Relaxed structures: Pnnm CuSe2(010) on R3m RbIO3(11-20)

3 cells of CuSe2(010) on 2 of RbIO3(11-20), with [10-1] along [1-102]; the film is strained by +3.0% and −2.2% in the plane and −0.3% along its normal. The learned potential PET-MAD placed the film on the substrate, for up to three pairs of terminations. DFT then relaxed up to 6 Å on each side of the interface, with the rest of the substrate held and the rest of the film rigid, and the same atoms of each slab alone.

The interface (12 Cu, 12 I, 36 O, 12 Rb and 24 Se atoms), relaxed in r2SCAN+rVV10:
96
Lattice="0.0132 6.3239 0 -8.9367 0 0 0 0 44.8" pbc="T T F"
O -6.661 1.741 7.037
O -2.193 1.741 7.037
I -6.609 0.272 8.096
I -2.141 0.272 8.096
Rb -8.902 3.224 8.245
Rb -4.433 3.224 8.245
O -4.798 6.238 8.161
O -0.33 6.238 8.161
O -6.841 1.084 9.716
O -2.373 1.084 9.716
O -6.773 4.351 9.886
O -2.305 4.351 9.886
O -4.817 2.99 11.318
O -0.349 2.99 11.318
I -6.64 3.216 11.319
I -2.171 3.216 11.319
Rb -4.486 6.262 11.33
Rb -0.017 6.262 11.33
O -6.787 4.411 12.704
O -2.319 4.411 12.704
O -6.794 1.249 13.102
O -2.325 1.249 13.102
I -6.647 0.079 14.482
I -2.178 0.079 14.482
Rb -4.461 3.163 14.482
Rb 0.007 3.163 14.482
O -4.831 6.191 14.482
O -0.363 6.191 14.482
O -6.794 1.249 15.861
O -2.325 1.249 15.861
O -6.787 4.411 16.259
O -2.319 4.411 16.259
Rb -4.468 0.001 17.639
Rb 0.001 0.001 17.639
O -4.838 3.029 17.639
O -0.369 3.029 17.639
I -6.64 3.241 17.639
I -2.172 3.241 17.639
O -6.787 4.411 19.018
O -2.319 4.411 19.018
O -6.794 1.249 19.417
O -2.325 1.249 19.417
I -6.634 0.057 20.791
I -2.206 0.082 20.807
Rb -4.452 3.124 20.771
Rb -0.002 3.117 20.758
O -4.812 6.169 20.758
O -0.386 6.188 20.849
O -6.75 1.164 22.23
O -2.379 1.255 22.192
O -6.688 4.159 22.264
O -2.461 4.411 22.664
Rb -0.054 0.077 23.846
O -0.351 3.024 23.752
Rb -4.437 0.088 23.933
I -6.622 3.45 23.935
O -4.832 3.119 24.098
I -2.118 3.301 24.054
O -6.798 5.003 24.825
O -2.035 4.544 25.379
Se -1.733 0.71 26.961
Se -7.622 2.651 27.05
Se -4.676 4.86 27.09
Cu -2.287 4.676 27.646
Cu -8.336 0.479 27.932
Cu -5.329 2.616 27.941
Se -8.805 4.374 28.225
Se -5.845 0.167 28.324
Se -2.862 2.317 28.26
Se -2.858 5.474 30.109
Se -8.868 1.274 30.193
Se -5.864 3.385 30.209
Cu -2.354 1.53 30.827
Cu -8.297 3.669 30.79
Cu -5.29 5.769 30.844
Se -4.749 1.803 31.539
Se -1.775 3.935 31.489
Se -7.738 6.021 31.525
Se -1.778 0.755 33.232
Se -7.731 2.863 33.232
Se -4.748 4.971 33.232
Cu -8.295 0.492 33.974
Cu -5.312 2.6 33.974
Cu -2.328 4.708 33.974
Se -5.862 0.206 34.593
Se -2.879 2.314 34.593
Se -8.833 4.422 34.593
Se -8.792 1.19 36.504
Se -5.809 3.298 36.504
Se -2.825 5.406 36.504
Cu -2.351 1.557 36.849
Cu -8.305 3.665 36.849
Cu -5.321 5.773 36.849
Se -4.662 1.666 37.775
Se -1.679 3.774 37.775
Se -7.633 5.882 37.775

The strained slab of Pnnm CuSe2(010) alone (12 Cu and 24 Se atoms), relaxed in r2SCAN+rVV10:
36
Lattice="0.0132 6.3239 0 -8.9367 0 0 0 0 24" pbc="T T F"
Se -1.695 0.613 6.609
Se -7.648 2.721 6.609
Se -4.665 4.829 6.609
Cu -8.32 0.506 7.512
Cu -5.336 2.613 7.512
Cu -2.353 4.721 7.512
Se -5.847 0.165 7.853
Se -2.864 2.273 7.853
Se -8.817 4.381 7.852
Se -8.863 1.282 9.798
Se -5.88 3.39 9.798
Se -2.897 5.498 9.798
Cu -2.351 1.556 10.436
Cu -8.305 3.665 10.435
Cu -5.321 5.772 10.435
Se -4.766 1.813 11.131
Se -1.783 3.921 11.131
Se -7.736 6.029 11.131
Se -1.791 0.76 12.851
Se -7.744 2.868 12.851
Se -4.761 4.976 12.851
Cu -8.308 0.498 13.593
Cu -5.325 2.606 13.593
Cu -2.341 4.714 13.593
Se -5.875 0.211 14.212
Se -2.892 2.319 14.212
Se -8.845 4.427 14.212
Se -8.805 1.195 16.123
Se -5.822 3.303 16.123
Se -2.838 5.411 16.123
Cu -2.364 1.563 16.468
Cu -8.317 3.671 16.468
Cu -5.334 5.779 16.468
Se -4.675 1.671 17.395
Se -1.692 3.779 17.395
Se -7.646 5.887 17.395
